Relaxed crystal structures

TaPd12Al3 (P4/mmm), relaxed in r2SCAN:
{"group": "P4/mmm", "cell": {"a": 3.895, "c": 15.501}, "sites": [["Ta", "1a", 0, 0, 0], ["Pd", "1c", 0.5, 0.5, 0], ["Pd", "1d", 0.5, 0.5, 0.5], ["Pd", "2h", 0.5, 0.5, 0.2499], ["Pd", "4i", 0, 0.5, 0.1246], ["Pd", "4i", 0, 0.5, 0.3756], ["Al", "1b", 0, 0, 0.5], ["Al", "2g", 0, 0, 0.2581]]}

Ta3AlSi5 (C2), relaxed in r2SCAN:
{"group": "C2", "cell": {"a": 4.797, "b": 8.319, "c": 6.634, "beta": 90.14}, "sites": [["Ta", "2a", 0, 0, 0], ["Ta", "4c", 0.2394, 0.7545, 0.3416], ["Al", "2a", 0, 0.3397, 0], ["Si", "2a", 0, 0.6659, 0], ["Si", "4c", 0.2336, 0.427, 0.3331], ["Si", "4c", 0.2432, 0.5833, 0.6711]]}

Ta3AlSi5 (C2), relaxed in PBEsol:
{"group": "C2", "cell": {"a": 4.781, "b": 8.294, "c": 6.625, "beta": 90.19}, "sites": [["Ta", "2a", 0, 0, 0], ["Ta", "4c", 0.2398, 0.7546, 0.3413], ["Al", "2a", 0, 0.3392, 0], ["Si", "2a", 0, 0.6663, 0], ["Si", "4c", 0.2348, 0.4267, 0.3332], ["Si", "4c", 0.2449, 0.584, 0.6708]]}
